Relaxed structures from a DFT study of these cases:
- the reaction OH* + H2 → H* + H2O on Cu2O(100) with 5.6 bridging OH per nm² (a model of copper's native oxide)
- the reaction H2 → H* + H* on Cu2O(100) with 5.6 bridging OH per nm² (a model of copper's native oxide)
- H2 adsorbed on Cu2O(100) with 5.6 bridging OH per nm² (a model of copper's native oxide)

They can include metastable forms and reference structures, such as a clean host or a free molecule. Learned potentials proposed many of the starting structures, and made any amorphous part.

A slab (Cu64H18O40), relaxed in r2SCAN+rVV10 with the first 56 atoms held:
122
Lattice="11.9648 0 0 0 11.9648 0 0 0 25" pbc="T T F"
H 2.984 0.804 6.008
H 8.967 0.816 6.012
H 5.975 3.802 6.002
H 11.955 3.81 6.005
H 2.991 6.791 6.003
H 8.97 6.787 6
H -0.001 9.783 6.015
H 5.982 9.79 6.003
O 5.976 2.989 6.521
O 11.957 2.994 6.521
O 2.989 5.976 6.522
O 8.971 5.975 6.521
O 5.98 8.975 6.521
O 11.962 8.967 6.53
O 2.984 11.954 6.526
O 8.966 11.963 6.525
Cu 1.565 0.014 7.71
Cu 4.402 0.014 7.711
Cu 7.549 0.019 7.712
Cu 10.384 0.017 7.71
Cu 1.411 3.013 7.706
Cu 4.558 3.011 7.706
Cu 7.394 3.013 7.707
Cu 10.54 3.014 7.707
Cu 1.57 6.001 7.706
Cu 4.406 5.999 7.708
Cu 7.552 5.999 7.706
Cu 10.388 6.001 7.708
Cu 1.416 8.988 7.714
Cu 4.563 8.997 7.706
Cu 7.397 8.995 7.708
Cu 10.542 8.988 7.713
O 5.975 0.001 8.656
O 2.984 2.988 8.651
O 8.967 2.99 8.653
O 5.98 5.982 8.652
O 11.962 5.983 8.652
O 2.992 8.972 8.655
O 8.968 8.971 8.656
O 11.957 11.963 8.655
Cu 2.983 1.487 9.714
Cu 5.978 1.505 9.71
Cu 8.969 1.488 9.714
Cu 11.958 1.503 9.708
Cu 2.985 4.491 9.708
Cu 5.98 4.481 9.716
Cu 8.97 4.493 9.71
Cu 11.96 4.482 9.714
Cu 2.989 7.469 9.715
Cu 5.978 7.486 9.708
Cu 8.969 7.469 9.718
Cu 11.961 7.485 9.71
Cu 2.986 10.476 9.71
Cu 5.977 10.464 9.718
Cu 8.969 10.476 9.71
Cu 11.958 10.46 9.715
O 5.979 2.99 10.792
O 11.961 2.99 10.788
O 2.991 5.977 10.788
O 8.978 5.978 10.792
O 5.971 8.971 10.79
O 11.959 8.97 10.792
O 2.987 11.962 10.791
O 8.969 11.962 10.791
Cu 1.488 2.983 11.862
Cu 4.49 2.983 11.868
Cu 7.473 2.987 11.864
Cu 10.475 2.986 11.869
Cu 1.507 5.974 11.871
Cu 4.485 5.973 11.86
Cu 7.487 5.975 11.867
Cu 10.47 5.974 11.867
Cu 1.485 8.968 11.867
Cu 4.483 8.97 11.869
Cu 7.465 8.967 11.862
Cu 10.467 8.968 11.864
Cu 1.499 11.96 11.868
Cu 4.478 11.957 11.866
Cu 7.481 11.958 11.869
Cu 10.461 11.961 11.865
O 2.988 2.976 12.926
O 8.974 2.985 12.928
O 0.007 5.973 12.931
O 5.985 5.974 12.924
O 2.983 8.966 12.931
O 8.966 8.966 12.924
O 5.979 11.958 12.929
O 11.963 11.963 12.927
Cu 3.003 1.405 13.876
Cu 8.985 1.411 13.873
Cu 0.015 1.57 13.875
Cu 5.997 1.566 13.875
Cu 0.021 4.401 13.877
Cu 6.003 4.4 13.87
Cu 3.023 4.55 13.869
Cu 8.986 4.558 13.874
Cu 3.032 7.386 13.863
Cu 8.985 7.393 13.87
Cu 5.998 7.548 13.869
Cu 11.949 7.548 13.873
Cu 5.996 10.384 13.873
Cu 11.954 10.39 13.872
Cu 2.997 10.538 13.878
Cu 8.981 10.541 13.869
O 11.883 8.969 15.049
O 5.971 2.985 15.059
O 11.952 2.985 15.064
O 3.027 5.97 15.055
O 8.953 5.976 15.058
O 5.966 8.965 15.057
O 2.965 11.955 15.064
O 8.951 11.958 15.057
H 0.798 2.983 15.589
H 6.781 2.984 15.585
H 3.855 5.963 15.552
H 9.761 5.977 15.586
H 0.7 8.96 15.616
H 6.774 8.964 15.584
H 3.772 11.953 15.594
H 9.759 11.955 15.585
H 2.196 7.819 16.731
H 2.036 8.308 17.272

A slab (Cu64H18O40), relaxed in r2SCAN+rVV10 with the first 56 atoms held:
122
Lattice="11.9648 0 0 0 11.9648 0 0 0 25" pbc="T T F"
H 2.984 0.804 6.008
H 8.967 0.816 6.012
H 5.975 3.802 6.002
H 11.955 3.81 6.005
H 2.991 6.791 6.003
H 8.97 6.787 6
H -0.001 9.783 6.015
H 5.982 9.79 6.003
O 5.976 2.989 6.521
O 11.957 2.994 6.521
O 2.989 5.976 6.522
O 8.971 5.975 6.521
O 5.98 8.975 6.521
O 11.962 8.967 6.53
O 2.984 11.954 6.526
O 8.966 11.963 6.525
Cu 1.565 0.014 7.71
Cu 4.402 0.014 7.711
Cu 7.549 0.019 7.712
Cu 10.384 0.017 7.71
Cu 1.411 3.013 7.706
Cu 4.558 3.011 7.706
Cu 7.394 3.013 7.707
Cu 10.54 3.014 7.707
Cu 1.57 6.001 7.706
Cu 4.406 5.999 7.708
Cu 7.552 5.999 7.706
Cu 10.388 6.001 7.708
Cu 1.416 8.988 7.714
Cu 4.563 8.997 7.706
Cu 7.397 8.995 7.708
Cu 10.542 8.988 7.713
O 5.975 0.001 8.656
O 2.984 2.988 8.651
O 8.967 2.99 8.653
O 5.98 5.982 8.652
O 11.962 5.983 8.652
O 2.992 8.972 8.655
O 8.968 8.971 8.656
O 11.957 11.963 8.655
Cu 2.983 1.487 9.714
Cu 5.978 1.505 9.71
Cu 8.969 1.488 9.714
Cu 11.958 1.503 9.708
Cu 2.985 4.491 9.708
Cu 5.98 4.481 9.716
Cu 8.97 4.493 9.71
Cu 11.96 4.482 9.714
Cu 2.989 7.469 9.715
Cu 5.978 7.486 9.708
Cu 8.969 7.469 9.718
Cu 11.961 7.485 9.71
Cu 2.986 10.476 9.71
Cu 5.977 10.464 9.718
Cu 8.969 10.476 9.71
Cu 11.958 10.46 9.715
O 0.003 2.99 10.788
O 5.977 2.99 10.792
O 2.989 5.977 10.789
O 8.969 5.978 10.793
O 0 8.97 10.791
O 5.979 8.971 10.79
O 2.984 11.962 10.791
O 8.969 11.962 10.791
Cu 1.491 2.988 11.867
Cu 4.491 2.988 11.873
Cu 7.476 2.989 11.858
Cu 10.476 2.987 11.86
Cu 1.502 5.976 11.869
Cu 4.48 5.972 11.864
Cu 7.479 5.975 11.87
Cu 10.464 5.978 11.864
Cu 1.493 8.968 11.864
Cu 4.491 8.968 11.869
Cu 7.472 8.966 11.862
Cu 10.476 8.967 11.867
Cu 1.497 11.961 11.871
Cu 4.477 11.963 11.864
Cu 7.479 11.96 11.868
Cu 10.462 11.958 11.864
O 2.989 2.988 12.933
O 8.977 2.988 12.921
O 0.001 5.977 12.928
O 5.978 5.974 12.93
O 2.991 8.967 12.93
O 8.974 8.965 12.924
O 5.977 11.962 12.927
O 11.962 11.959 12.93
Cu 3.005 1.414 13.876
Cu 8.98 1.403 13.853
Cu 6.032 1.569 13.876
Cu 11.948 1.569 13.874
Cu 6.03 4.402 13.878
Cu 11.95 4.404 13.874
Cu 3.005 4.559 13.879
Cu 8.988 4.569 13.859
Cu 3.006 7.394 13.876
Cu 8.985 7.396 13.876
Cu 0.015 7.549 13.875
Cu 5.992 7.549 13.873
Cu 0.014 10.386 13.875
Cu 5.992 10.387 13.871
Cu 3.006 10.541 13.874
Cu 8.978 10.536 13.873
O 6.04 2.985 15.064
O 11.889 2.986 15.061
O 2.978 5.977 15.063
O 8.949 5.978 15.058
O 5.961 8.969 15.056
O 11.95 8.967 15.06
O 2.977 11.96 15.059
O 8.937 11.957 15.051
H 0.72 2.986 15.607
H 6.868 2.985 15.56
H 3.788 5.977 15.588
H 9.755 5.976 15.59
H 0.795 8.967 15.586
H 6.769 8.969 15.585
H 3.788 11.96 15.584
H 9.739 11.96 15.588
H 9.279 2.992 16.442
H 8.86 2.939 17.058

A slab (Cu64H18O40), relaxed in r2SCAN+rVV10 with the first 56 atoms held:
122
Lattice="11.9648 0 0 0 11.9648 0 0 0 25" pbc="T T F"
H 2.984 0.804 6.008
H 8.967 0.816 6.012
H 5.975 3.802 6.002
H 11.955 3.81 6.005
H 2.991 6.791 6.003
H 8.97 6.787 6
H -0.001 9.783 6.015
H 5.982 9.79 6.003
O 5.976 2.989 6.521
O 11.957 2.994 6.521
O 2.989 5.976 6.522
O 8.971 5.975 6.521
O 5.98 8.975 6.521
O 11.962 8.967 6.53
O 2.984 11.954 6.526
O 8.966 11.963 6.525
Cu 1.565 0.014 7.71
Cu 4.402 0.014 7.711
Cu 7.549 0.019 7.712
Cu 10.384 0.017 7.71
Cu 1.411 3.013 7.706
Cu 4.558 3.011 7.706
Cu 7.394 3.013 7.707
Cu 10.54 3.014 7.707
Cu 1.57 6.001 7.706
Cu 4.406 5.999 7.708
Cu 7.552 5.999 7.706
Cu 10.388 6.001 7.708
Cu 1.416 8.988 7.714
Cu 4.563 8.997 7.706
Cu 7.397 8.995 7.708
Cu 10.542 8.988 7.713
O 5.975 0.001 8.656
O 2.984 2.988 8.651
O 8.967 2.99 8.653
O 5.98 5.982 8.652
O 11.962 5.983 8.652
O 2.992 8.972 8.655
O 8.968 8.971 8.656
O 11.957 11.963 8.655
Cu 2.983 1.487 9.714
Cu 5.978 1.505 9.71
Cu 8.969 1.488 9.714
Cu 11.958 1.503 9.708
Cu 2.985 4.491 9.708
Cu 5.98 4.481 9.716
Cu 8.97 4.493 9.71
Cu 11.96 4.482 9.714
Cu 2.989 7.469 9.715
Cu 5.978 7.486 9.708
Cu 8.969 7.469 9.718
Cu 11.961 7.485 9.71
Cu 2.986 10.476 9.71
Cu 5.977 10.464 9.718
Cu 8.969 10.476 9.71
Cu 11.958 10.46 9.715
O 5.982 2.99 10.791
O 11.96 2.99 10.788
O 2.985 5.977 10.789
O 8.97 5.978 10.792
O 5.987 8.971 10.79
O 11.96 8.97 10.793
O 2.985 11.962 10.791
O 8.97 11.962 10.79
Cu 1.488 2.985 11.86
Cu 4.493 2.985 11.866
Cu 7.474 2.986 11.865
Cu 10.473 2.986 11.868
Cu 1.496 5.979 11.867
Cu 4.478 5.976 11.863
Cu 7.481 5.977 11.87
Cu 10.462 5.98 11.866
Cu 1.494 8.969 11.859
Cu 4.495 8.969 11.862
Cu 7.475 8.968 11.868
Cu 10.474 8.967 11.875
Cu 1.496 11.957 11.87
Cu 4.48 11.96 11.863
Cu 7.482 11.959 11.869
Cu 10.461 11.956 11.865
O 2.99 2.983 12.922
O 8.973 2.985 12.93
O 5.979 5.977 12.927
O 11.961 5.982 12.931
O 2.996 8.969 12.921
O 8.973 8.967 12.935
O 5.981 11.959 12.927
O 11.96 11.954 12.93
Cu 2.998 1.414 13.874
Cu 8.989 1.411 13.875
Cu 0.009 1.565 13.872
Cu 5.994 1.568 13.874
Cu 0.009 4.406 13.872
Cu 5.992 4.404 13.874
Cu 2.991 4.552 13.872
Cu 8.992 4.559 13.875
Cu 2.988 7.385 13.853
Cu 8.988 7.395 13.88
Cu 5.969 7.55 13.873
Cu 0.054 7.553 13.88
Cu 0.052 10.384 13.88
Cu 5.97 10.386 13.873
Cu 8.986 10.54 13.879
Cu 2.998 10.55 13.859
O 5.963 2.986 15.059
O 11.942 2.985 15.055
O 2.942 5.973 15.05
O 8.963 5.976 15.062
O 0.063 8.969 15.068
O 5.913 8.968 15.059
O 2.957 11.961 15.056
O 8.959 11.959 15.062
H 0.785 2.985 15.584
H 6.772 2.987 15.585
H 3.739 5.98 15.594
H 9.773 5.976 15.587
H 0.892 8.971 15.563
H 6.709 8.967 15.606
H 3.76 11.957 15.593
H 9.768 11.959 15.587
H 3.49 8.933 16.438
H 3.037 8.847 17.025

A slab (Cu64H18O40), relaxed in r2SCAN+rVV10 with the first 56 atoms held:
122
Lattice="11.9648 0 0 0 11.9648 0 0 0 25" pbc="T T F"
H 2.984 0.804 6.008
H 8.967 0.816 6.012
H 5.975 3.802 6.002
H 11.955 3.81 6.005
H 2.991 6.791 6.003
H 8.97 6.787 6
H -0.001 9.783 6.015
H 5.982 9.79 6.003
O 5.976 2.989 6.521
O 11.957 2.994 6.521
O 2.989 5.976 6.522
O 8.971 5.975 6.521
O 5.98 8.975 6.521
O 11.962 8.967 6.53
O 2.984 11.954 6.526
O 8.966 11.963 6.525
Cu 1.565 0.014 7.71
Cu 4.402 0.014 7.711
Cu 7.549 0.019 7.712
Cu 10.384 0.017 7.71
Cu 1.411 3.013 7.706
Cu 4.558 3.011 7.706
Cu 7.394 3.013 7.707
Cu 10.54 3.014 7.707
Cu 1.57 6.001 7.706
Cu 4.406 5.999 7.708
Cu 7.552 5.999 7.706
Cu 10.388 6.001 7.708
Cu 1.416 8.988 7.714
Cu 4.563 8.997 7.706
Cu 7.397 8.995 7.708
Cu 10.542 8.988 7.713
O 5.975 0.001 8.656
O 2.984 2.988 8.651
O 8.967 2.99 8.653
O 5.98 5.982 8.652
O 11.962 5.983 8.652
O 2.992 8.972 8.655
O 8.968 8.971 8.656
O 11.957 11.963 8.655
Cu 2.983 1.487 9.714
Cu 5.978 1.505 9.71
Cu 8.969 1.488 9.714
Cu 11.958 1.503 9.708
Cu 2.985 4.491 9.708
Cu 5.98 4.481 9.716
Cu 8.97 4.493 9.71
Cu 11.96 4.482 9.714
Cu 2.989 7.469 9.715
Cu 5.978 7.486 9.708
Cu 8.969 7.469 9.718
Cu 11.961 7.485 9.71
Cu 2.986 10.476 9.71
Cu 5.977 10.464 9.718
Cu 8.969 10.476 9.71
Cu 11.958 10.46 9.715
O 0 2.99 10.787
O 5.984 2.99 10.791
O 2.988 5.977 10.789
O 8.971 5.977 10.792
O 5.981 8.971 10.79
O 11.96 8.97 10.792
O 2.979 11.962 10.791
O 8.966 11.962 10.79
Cu 1.494 2.987 11.861
Cu 4.495 2.986 11.867
Cu 7.478 2.986 11.864
Cu 10.48 2.985 11.87
Cu 1.499 5.977 11.868
Cu 4.481 5.976 11.862
Cu 7.482 5.976 11.87
Cu 10.464 5.976 11.864
Cu 1.489 8.968 11.864
Cu 4.491 8.968 11.867
Cu 7.473 8.966 11.864
Cu 10.473 8.967 11.87
Cu 1.49 11.959 11.869
Cu 4.473 11.959 11.862
Cu 7.475 11.959 11.864
Cu 10.457 11.961 11.866
O 2.994 2.988 12.926
O 8.979 2.984 12.928
O 5.98 5.976 12.928
O 11.963 5.977 12.928
O 2.99 8.967 12.926
O 8.972 8.964 12.93
O 5.974 11.958 12.924
O 11.955 11.962 12.931
Cu 2.994 1.413 13.871
Cu 8.962 1.411 13.874
Cu 0.034 1.58 13.861
Cu 5.995 1.566 13.871
Cu 0.026 4.406 13.877
Cu 5.999 4.403 13.874
Cu 3.006 4.561 13.872
Cu 8.988 4.556 13.876
Cu 3.005 7.395 13.873
Cu 8.987 7.391 13.876
Cu 0.009 7.549 13.876
Cu 5.992 7.549 13.874
Cu 0.01 10.383 13.869
Cu 5.991 10.385 13.871
Cu 2.992 10.541 13.871
Cu 8.963 10.538 13.874
O 0.025 2.988 15.065
O 5.969 2.983 15.057
O 2.977 5.978 15.059
O 8.958 5.973 15.062
O 5.96 8.968 15.058
O 11.945 8.969 15.06
O 2.956 11.96 15.057
O 8.903 11.957 15.055
H 0.853 2.993 15.562
H 6.778 2.981 15.583
H 3.787 5.978 15.585
H 9.767 5.974 15.588
H 0.791 8.969 15.584
H 6.769 8.969 15.586
H 3.762 11.958 15.588
H 9.693 11.961 15.61
H 11.419 0.752 16.621
H 11.372 0.118 17.012

A slab (Cu64H18O40), relaxed in r2SCAN+rVV10 with the first 56 atoms held:
122
Lattice="11.9648 0 0 0 11.9648 0 0 0 25" pbc="T T F"
H 2.984 0.804 6.008
H 8.967 0.816 6.012
H 5.975 3.802 6.002
H 11.955 3.81 6.005
H 2.991 6.791 6.003
H 8.97 6.787 6
H -0.001 9.783 6.015
H 5.982 9.79 6.003
O 5.976 2.989 6.521
O 11.957 2.994 6.521
O 2.989 5.976 6.522
O 8.971 5.975 6.521
O 5.98 8.975 6.521
O 11.962 8.967 6.53
O 2.984 11.954 6.526
O 8.966 11.963 6.525
Cu 1.565 0.014 7.71
Cu 4.402 0.014 7.711
Cu 7.549 0.019 7.712
Cu 10.384 0.017 7.71
Cu 1.411 3.013 7.706
Cu 4.558 3.011 7.706
Cu 7.394 3.013 7.707
Cu 10.54 3.014 7.707
Cu 1.57 6.001 7.706
Cu 4.406 5.999 7.708
Cu 7.552 5.999 7.706
Cu 10.388 6.001 7.708
Cu 1.416 8.988 7.714
Cu 4.563 8.997 7.706
Cu 7.397 8.995 7.708
Cu 10.542 8.988 7.713
O 5.975 0.001 8.656
O 2.984 2.988 8.651
O 8.967 2.99 8.653
O 5.98 5.982 8.652
O 11.962 5.983 8.652
O 2.992 8.972 8.655
O 8.968 8.971 8.656
O 11.957 11.963 8.655
Cu 2.983 1.487 9.714
Cu 5.978 1.505 9.71
Cu 8.969 1.488 9.714
Cu 11.958 1.503 9.708
Cu 2.985 4.491 9.708
Cu 5.98 4.481 9.716
Cu 8.97 4.493 9.71
Cu 11.96 4.482 9.714
Cu 2.989 7.469 9.715
Cu 5.978 7.486 9.708
Cu 8.969 7.469 9.718
Cu 11.961 7.485 9.71
Cu 2.986 10.476 9.71
Cu 5.977 10.464 9.718
Cu 8.969 10.476 9.71
Cu 11.958 10.46 9.715
O 5.983 2.99 10.791
O 11.96 2.99 10.788
O 2.985 5.977 10.789
O 8.969 5.978 10.793
O 5.984 8.971 10.79
O 11.96 8.97 10.792
O 2.986 11.962 10.791
O 8.971 11.962 10.791
Cu 1.489 2.985 11.86
Cu 4.493 2.985 11.867
Cu 7.475 2.986 11.865
Cu 10.473 2.986 11.868
Cu 1.496 5.978 11.866
Cu 4.477 5.976 11.864
Cu 7.48 5.976 11.87
Cu 10.461 5.98 11.866
Cu 1.493 8.971 11.86
Cu 4.493 8.969 11.863
Cu 7.474 8.968 11.867
Cu 10.474 8.967 11.874
Cu 1.498 11.958 11.87
Cu 4.481 11.961 11.862
Cu 7.483 11.958 11.869
Cu 10.463 11.955 11.866
O 2.99 2.982 12.924
O 8.974 2.984 12.93
O 5.978 5.976 12.928
O 11.961 5.982 12.929
O 2.994 8.971 12.923
O 8.973 8.967 12.933
O 5.981 11.959 12.927
O 11.962 11.954 12.931
Cu 3.003 1.413 13.875
Cu 8.989 1.411 13.875
Cu 0.01 1.565 13.873
Cu 5.998 1.567 13.874
Cu 0.008 4.405 13.87
Cu 5.992 4.403 13.875
Cu 2.995 4.552 13.875
Cu 8.987 4.558 13.875
Cu 2.985 7.384 13.851
Cu 8.981 7.394 13.879
Cu 5.98 7.549 13.873
Cu 0.042 7.553 13.878
Cu 0.04 10.384 13.881
Cu 5.978 10.386 13.875
Cu 8.988 10.539 13.878
Cu 3.009 10.55 13.86
O 5.968 2.985 15.059
O 11.943 2.986 15.055
O 2.933 5.974 15.05
O 8.955 5.975 15.062
O 0.037 8.967 15.068
O 5.932 8.967 15.059
O 2.976 11.959 15.06
O 8.96 11.958 15.062
H 0.786 2.988 15.582
H 6.778 2.987 15.584
H 3.721 5.991 15.607
H 9.763 5.977 15.589
H 0.856 8.965 15.578
H 6.732 8.967 15.599
H 3.787 11.961 15.584
H 9.77 11.958 15.588
H 3.19 8.941 16.431
H 2.813 8.643 17.003

A slab (Cu64H18O40), relaxed in r2SCAN+rVV10 with the first 56 atoms held:
122
Lattice="11.9648 0 0 0 11.9648 0 0 0 25" pbc="T T F"
H 2.984 0.804 6.008
H 8.967 0.816 6.012
H 5.975 3.802 6.002
H 11.955 3.81 6.005
H 2.991 6.791 6.003
H 8.97 6.787 6
H -0.001 9.783 6.015
H 5.982 9.79 6.003
O 5.976 2.989 6.521
O 11.957 2.994 6.521
O 2.989 5.976 6.522
O 8.971 5.975 6.521
O 5.98 8.975 6.521
O 11.962 8.967 6.53
O 2.984 11.954 6.526
O 8.966 11.963 6.525
Cu 1.565 0.014 7.71
Cu 4.402 0.014 7.711
Cu 7.549 0.019 7.712
Cu 10.384 0.017 7.71
Cu 1.411 3.013 7.706
Cu 4.558 3.011 7.706
Cu 7.394 3.013 7.707
Cu 10.54 3.014 7.707
Cu 1.57 6.001 7.706
Cu 4.406 5.999 7.708
Cu 7.552 5.999 7.706
Cu 10.388 6.001 7.708
Cu 1.416 8.988 7.714
Cu 4.563 8.997 7.706
Cu 7.397 8.995 7.708
Cu 10.542 8.988 7.713
O 5.975 0.001 8.656
O 2.984 2.988 8.651
O 8.967 2.99 8.653
O 5.98 5.982 8.652
O 11.962 5.983 8.652
O 2.992 8.972 8.655
O 8.968 8.971 8.656
O 11.957 11.963 8.655
Cu 2.983 1.487 9.714
Cu 5.978 1.505 9.71
Cu 8.969 1.488 9.714
Cu 11.958 1.503 9.708
Cu 2.985 4.491 9.708
Cu 5.98 4.481 9.716
Cu 8.97 4.493 9.71
Cu 11.96 4.482 9.714
Cu 2.989 7.469 9.715
Cu 5.978 7.486 9.708
Cu 8.969 7.469 9.718
Cu 11.961 7.485 9.71
Cu 2.986 10.476 9.71
Cu 5.977 10.464 9.718
Cu 8.969 10.476 9.71
Cu 11.958 10.46 9.715
O 5.983 2.99 10.792
O 11.963 2.99 10.789
O 2.99 5.977 10.788
O 8.97 5.977 10.794
O 5.987 8.97 10.79
O 11.953 8.97 10.793
O 2.983 11.962 10.791
O 8.972 11.962 10.79
Cu 7.483 -0.001 11.867
Cu 1.492 2.984 11.861
Cu 4.494 2.985 11.868
Cu 7.477 2.983 11.863
Cu 10.477 2.987 11.869
Cu 1.503 5.982 11.867
Cu 4.482 5.978 11.864
Cu 7.484 5.976 11.875
Cu 10.464 5.976 11.865
Cu 1.486 8.968 11.86
Cu 4.494 8.967 11.86
Cu 7.476 8.968 11.867
Cu 10.468 8.965 11.876
Cu 1.496 11.959 11.871
Cu 4.481 11.962 11.859
Cu 10.464 11.959 11.864
O 2.992 2.989 12.925
O 8.976 2.982 12.929
O 0.002 5.982 12.926
O 5.981 5.975 12.931
O 2.992 8.971 12.916
O 8.969 8.965 12.94
O 5.981 11.959 12.924
O 11.961 11.959 12.932
Cu 3.001 7.386 13.848
Cu 3.004 1.418 13.874
Cu 8.992 1.41 13.878
Cu 0.019 1.57 13.875
Cu 5.997 1.567 13.871
Cu 0.019 4.408 13.872
Cu 5.996 4.403 13.878
Cu 3.001 4.557 13.878
Cu 9.002 4.557 13.874
Cu 8.997 7.39 13.88
Cu 5.966 7.55 13.874
Cu 0.037 7.554 13.876
Cu 0.032 10.385 13.877
Cu 5.97 10.387 13.871
Cu 8.99 10.539 13.882
Cu 3.008 10.552 13.854
O 5.97 2.983 15.06
O 11.956 2.99 15.057
O 2.958 5.98 15.053
O 8.979 5.97 15.064
O 0.021 8.968 15.063
O 5.912 8.969 15.057
O 2.975 11.961 15.053
O 8.964 11.959 15.064
H 3.784 0 15.579
H 0.801 2.991 15.582
H 6.781 2.983 15.584
H 3.762 5.987 15.588
H 9.793 5.969 15.583
H 0.835 8.972 15.581
H 6.707 8.969 15.603
H 9.774 11.96 15.588
H 2.984 9.072 16.46
H 2.623 8.67 16.975

A slab (Cu64H16O39), relaxed in r2SCAN+rVV10 with the first 56 atoms held:
119
Lattice="11.9648 0 0 0 11.9648 0 0 0 25" pbc="T T F"
H 2.984 0.804 6.008
H 8.967 0.816 6.012
H 5.975 3.802 6.002
H 11.955 3.81 6.005
H 2.991 6.791 6.003
H 8.97 6.787 6
H 5.982 9.79 6.003
H 11.963 9.783 6.015
O 5.976 2.989 6.521
O 11.957 2.994 6.521
O 2.989 5.976 6.522
O 8.971 5.975 6.521
O 5.98 8.975 6.521
O 11.962 8.967 6.53
O 2.984 11.954 6.526
O 8.966 11.963 6.525
Cu 1.565 0.014 7.71
Cu 4.402 0.014 7.711
Cu 7.549 0.019 7.712
Cu 10.384 0.017 7.71
Cu 1.411 3.013 7.706
Cu 4.558 3.011 7.706
Cu 7.394 3.013 7.707
Cu 10.54 3.014 7.707
Cu 1.57 6.001 7.707
Cu 4.406 5.999 7.708
Cu 7.552 5.999 7.706
Cu 10.388 6.001 7.708
Cu 1.416 8.988 7.714
Cu 4.563 8.997 7.707
Cu 7.397 8.995 7.708
Cu 10.542 8.988 7.713
O 5.975 0.001 8.656
O 2.984 2.989 8.651
O 8.967 2.991 8.653
O 5.98 5.982 8.652
O 11.962 5.983 8.652
O 2.992 8.972 8.655
O 8.968 8.971 8.656
O 11.957 11.963 8.655
Cu 2.983 1.487 9.713
Cu 5.978 1.505 9.71
Cu 8.969 1.488 9.714
Cu 11.959 1.503 9.708
Cu 2.985 4.491 9.708
Cu 5.98 4.481 9.716
Cu 8.97 4.493 9.71
Cu 11.96 4.482 9.714
Cu 2.989 7.469 9.715
Cu 5.978 7.486 9.708
Cu 8.969 7.469 9.718
Cu 11.961 7.485 9.71
Cu 2.986 10.476 9.71
Cu 5.977 10.463 9.717
Cu 8.969 10.476 9.71
Cu 11.958 10.46 9.715
O 5.987 2.99 10.79
O 11.96 2.99 10.788
O 2.947 5.976 10.794
O 9.018 5.977 10.798
O 0.001 8.97 10.782
O 5.959 8.97 10.779
O 2.949 11.963 10.795
O 9.011 11.963 10.796
Cu 7.502 0 11.849
Cu 4.459 5.97 11.844
Cu 7.506 5.971 11.848
Cu 1.506 8.965 11.844
Cu 7.452 8.963 11.842
Cu 10.44 8.968 11.815
Cu 4.462 11.963 11.847
Cu 1.488 2.989 11.86
Cu 4.492 2.985 11.859
Cu 7.484 2.986 11.859
Cu 10.478 2.985 11.873
Cu 1.478 6.002 11.908
Cu 10.5 5.996 11.899
Cu 4.478 8.973 11.862
Cu 1.476 11.934 11.906
Cu 10.493 11.936 11.896
O 5.983 0 12.887
O 2.99 2.987 12.917
O 8.979 2.983 12.933
O 5.983 5.969 12.879
O 2.991 8.969 12.931
O 8.95 8.961 12.897
O 0.005 6.056 13.015
O 0 11.88 13.007
Cu 11.931 7.785 13.727
Cu 11.944 10.149 13.72
Cu 5.994 1.567 13.845
Cu 6.003 4.406 13.843
Cu 5.984 7.537 13.832
Cu 6.004 10.392 13.836
Cu 2.997 1.416 13.867
Cu 9.005 1.401 13.867
Cu 0.017 1.533 13.872
Cu 0.03 4.436 13.876
Cu 2.995 4.557 13.867
Cu 9.011 4.563 13.868
Cu 3.016 7.398 13.878
Cu 9.009 7.401 13.864
Cu 2.982 10.539 13.881
Cu 8.973 10.526 13.858
H 11.921 8.969 14.757
O 5.972 2.988 15.028
O 11.959 2.983 15.019
O 2.962 5.974 15.05
O 5.962 8.963 15.007
O 8.969 11.941 15.046
O 2.947 0 15.051
O 9.001 5.986 15.05
H 0.792 2.977 15.562
H 6.78 2.985 15.556
H 3.754 5.969 15.601
H 9.82 5.98 15.562
H 6.759 8.954 15.55
H 9.781 11.934 15.568
H 3.743 11.957 15.597
